Relaxed structures: Fm-3m BaF2(110) on Fd-3m La2Hf2O7(110)

3 cells of BaF2(110) on 1 of La2Hf2O7(110), with [1-1-2] along [1-10]; the film is strained by +0.7% and +0.7% in the plane and −0.5% along its normal. The learned potential PET-MAD placed the film on the substrate, for up to three pairs of terminations. DFT then relaxed up to 6 Å on each side of the interface, with the rest of the substrate held and the rest of the film rigid, and the same atoms of each slab alone.

The interface (27 Ba, 54 F, 20 Hf, 20 La and 70 O atoms), relaxed in r2SCAN+rVV10:
191
Lattice="7.5917 0 0 0 10.7363 0 0 0 51.84" pbc="T T F"
O 1.687 8.109 6.608
O 5.905 8.106 6.613
La 3.79 9.571 6.818
Hf 7.59 9.229 6.952
O 1.476 0.012 7.169
O 6.118 0.011 7.168
O 3.797 0.723 8.447
La 1.924 6.697 8.58
La 5.668 6.697 8.579
O 3.793 8.301 8.635
O 0 2.124 8.7
O 3.796 5.185 8.689
O 0.001 5.505 8.717
Hf 1.805 1.203 8.77
Hf 5.788 1.2 8.77
O 0.002 8.545 8.764
O 2.256 2.701 10.135
O 5.335 2.703 10.132
O 1.581 10.7 10.271
O 6.01 10.699 10.274
La 7.59 4.045 10.435
Hf 3.795 4.097 10.46
Hf 0 9.323 10.662
La 3.795 9.255 10.676
O 1.579 8.074 10.948
O 6.014 8.072 10.945
O 2.236 5.364 10.957
O 5.355 5.362 10.959
O 3.796 0 12.481
La 1.898 1.342 12.481
La 5.694 1.342 12.481
O 0 2.684 12.481
O 3.796 3.165 12.481
O 0 5.849 12.481
Hf 1.898 6.71 12.481
Hf 5.694 6.71 12.481
O 3.796 7.572 12.481
O 0 10.256 12.481
O 2.238 5.368 14.039
O 5.354 5.368 14.039
O 1.558 8.052 14.039
O 6.034 8.052 14.039
La 0 4.026 14.379
Hf 3.796 4.026 14.379
Hf 0 9.394 14.379
La 3.796 9.394 14.379
O 1.558 0 14.719
O 6.034 0 14.719
O 2.238 2.684 14.719
O 5.354 2.684 14.719
O 3.796 0.481 16.277
Hf 1.898 1.342 16.277
Hf 5.694 1.342 16.277
O 0 2.203 16.277
O 3.796 4.887 16.277
O 0 5.368 16.277
La 1.898 6.71 16.277
La 5.694 6.71 16.277
O 3.796 8.052 16.277
O 0 8.533 16.277
O 1.558 0 17.835
O 6.034 0 17.835
O 2.238 2.684 17.835
O 5.354 2.684 17.835
La 0 4.026 18.175
Hf 3.796 4.026 18.175
Hf 0 9.394 18.175
La 3.796 9.394 18.175
O 2.238 5.368 18.515
O 5.354 5.368 18.515
O 1.558 8.052 18.515
O 6.034 8.052 18.515
O 7.587 5.85 20.049
O 3.79 0.02 20.071
La 1.93 1.43 20.064
La 5.667 1.426 20.059
O 0.006 2.727 20.119
O 3.786 3.192 20.111
Hf 1.882 6.657 20.068
Hf 5.704 6.666 20.056
O 3.794 7.55 20.063
O 0.009 10.317 20.071
O 1.536 8.086 21.527
O 2.231 5.352 21.625
O 5.331 5.386 21.62
O 6.028 8.065 21.596
La 3.737 9.213 21.843
Hf 7.59 9.354 21.878
La 0.038 4.045 22.165
Hf 3.787 4.11 22.15
O 1.632 10.697 22.347
O 5.951 10.715 22.279
O 2.255 2.694 22.441
O 5.398 2.75 22.366
Hf 5.794 1.274 23.738
Hf 1.844 1.212 23.836
La 5.638 6.756 23.812
O 0.072 8.57 23.765
O 0.037 2.131 23.917
O 3.802 5.137 23.928
O 7.548 5.506 23.885
O 3.706 8.305 23.931
La 1.884 6.712 24.121
O 3.834 1.073 24.296
O 6.168 0.017 25.279
O 1.566 10.664 25.468
Hf 0.007 9.249 25.615
O 5.867 8.085 25.825
La 4.122 9.7 25.828
O 1.202 7.734 26.149
F 4.303 0.823 27.695
F 7.222 9.625 27.78
Ba 4.32 3.506 27.907
Ba 6.754 6.853 27.929
F 6.747 4.322 28.005
F 4.328 6.013 27.965
F 3.572 8.912 27.953
F 1.917 2.669 28.099
Ba 1.812 0.194 28.227
F 5.496 2.585 30.039
Ba 3.127 7.161 29.982
Ba 5.518 10.646 30.011
Ba 0.505 3.591 30.084
F 3.072 4.453 30.077
F 0.617 6.283 30.054
F 5.658 8.003 30.058
F 0.381 0.909 30.2
F 3.002 9.895 30.296
F 4.317 0.879 32.238
Ba 4.298 3.561 32.24
F 6.822 4.473 32.245
F 4.318 6.27 32.212
F 6.798 9.813 32.235
F 1.78 2.671 32.269
Ba 6.86 7.149 32.258
F 1.776 8.033 32.251
Ba 1.74 10.725 32.343
F 0.495 0.891 34.431
F 5.569 2.67 34.43
Ba 0.501 3.569 34.431
F 3.026 4.47 34.431
F 0.508 6.249 34.43
Ba 3.031 7.148 34.431
F 5.556 8.048 34.431
F 3.038 9.827 34.43
Ba 5.562 10.727 34.431
F 4.291 0.891 36.595
F 1.773 2.67 36.594
Ba 4.297 3.569 36.595
F 6.822 4.47 36.595
F 4.304 6.249 36.594
Ba 6.827 7.148 36.595
F 1.761 8.048 36.595
F 6.834 9.827 36.594
Ba 1.766 10.727 36.595
F 0.495 0.891 38.759
F 5.569 2.67 38.759
Ba 0.501 3.569 38.759
F 3.026 4.47 38.759
F 0.508 6.249 38.759
Ba 3.031 7.148 38.759
F 5.556 8.048 38.759
F 3.038 9.827 38.759
Ba 5.562 10.727 38.759
F 4.299 0.885 40.945
F 1.772 2.673 40.944
Ba 4.297 3.568 40.911
F 6.829 4.464 40.945
F 4.303 6.252 40.944
Ba 6.827 7.147 40.911
F 1.768 8.042 40.945
F 6.833 9.83 40.944
Ba 1.766 10.726 40.911
F 0.506 0.883 43.094
F 5.563 2.677 43.092
F 3.036 4.462 43.094
F 0.502 6.256 43.092
F 5.567 8.041 43.094
F 3.033 9.834 43.092
Ba 0.501 3.568 43.176
Ba 3.032 7.146 43.176
Ba 5.562 10.725 43.176
Ba 4.299 3.566 45.131
Ba 6.829 7.145 45.131
Ba 1.768 10.724 45.131
F 4.196 0.958 45.214
F 1.874 2.6 45.213
F 6.727 4.536 45.214
F 4.404 6.179 45.213
F 1.665 8.115 45.214
F 6.935 9.758 45.213

The strained slab of Fm-3m BaF2(110) alone (27 Ba and 54 F atoms), relaxed in r2SCAN+rVV10:
81
Lattice="7.5917 0 0 0 10.7363 0 0 0 30.72" pbc="T T F"
F 4.207 0.948 6.758
F 1.868 2.602 6.758
Ba 4.301 3.564 6.825
F 6.738 4.526 6.758
F 4.397 6.182 6.757
Ba 6.832 7.142 6.825
F 1.676 8.105 6.758
F 6.929 9.758 6.759
Ba 1.771 10.721 6.826
Ba 0.505 3.564 8.793
Ba 3.036 7.143 8.792
Ba 5.566 10.721 8.793
F 0.509 0.878 8.867
F 5.565 2.671 8.867
F 3.039 4.457 8.867
F 0.504 6.25 8.868
F 5.57 8.036 8.867
F 3.034 9.829 8.867
F 4.299 0.882 11.018
F 1.775 2.667 11.019
Ba 4.301 3.564 11.05
F 6.829 4.461 11.018
F 4.305 6.246 11.02
Ba 6.831 7.143 11.05
F 1.768 8.04 11.018
F 6.836 9.825 11.019
Ba 1.77 10.721 11.05
F 0.499 0.886 13.198
F 5.573 2.665 13.197
Ba 0.505 3.564 13.198
F 3.03 4.465 13.198
F 0.511 6.244 13.197
Ba 3.035 7.143 13.198
F 5.56 8.043 13.198
F 3.042 9.822 13.197
Ba 5.566 10.722 13.198
F 4.295 0.886 15.362
F 1.777 2.665 15.362
Ba 4.3 3.564 15.362
F 6.825 4.465 15.362
F 4.307 6.244 15.362
Ba 6.831 7.143 15.362
F 1.764 8.043 15.362
F 6.838 9.822 15.362
Ba 1.77 10.722 15.362
F 0.499 0.886 17.526
F 5.573 2.665 17.526
Ba 0.505 3.564 17.526
F 3.03 4.465 17.526
F 0.511 6.244 17.526
Ba 3.035 7.143 17.526
F 5.56 8.043 17.526
F 3.042 9.822 17.526
Ba 5.566 10.722 17.526
F 4.303 0.88 19.712
F 1.776 2.668 19.711
Ba 4.301 3.563 19.678
F 6.833 4.459 19.712
F 4.307 6.247 19.711
Ba 6.831 7.142 19.678
F 1.772 8.037 19.712
F 6.837 9.825 19.711
Ba 1.77 10.721 19.678
F 0.509 0.878 21.861
F 5.567 2.672 21.859
Ba 0.505 3.562 21.943
F 3.04 4.457 21.861
F 0.506 6.25 21.859
Ba 3.035 7.141 21.943
F 5.57 8.036 21.861
F 3.036 9.829 21.859
Ba 5.566 10.72 21.943
Ba 4.303 3.561 23.898
Ba 6.833 7.14 23.898
Ba 1.772 10.719 23.898
F 4.2 0.953 23.981
F 1.877 2.595 23.98
F 6.73 4.531 23.981
F 4.408 6.174 23.98
F 1.669 8.11 23.981
F 6.939 9.753 23.98
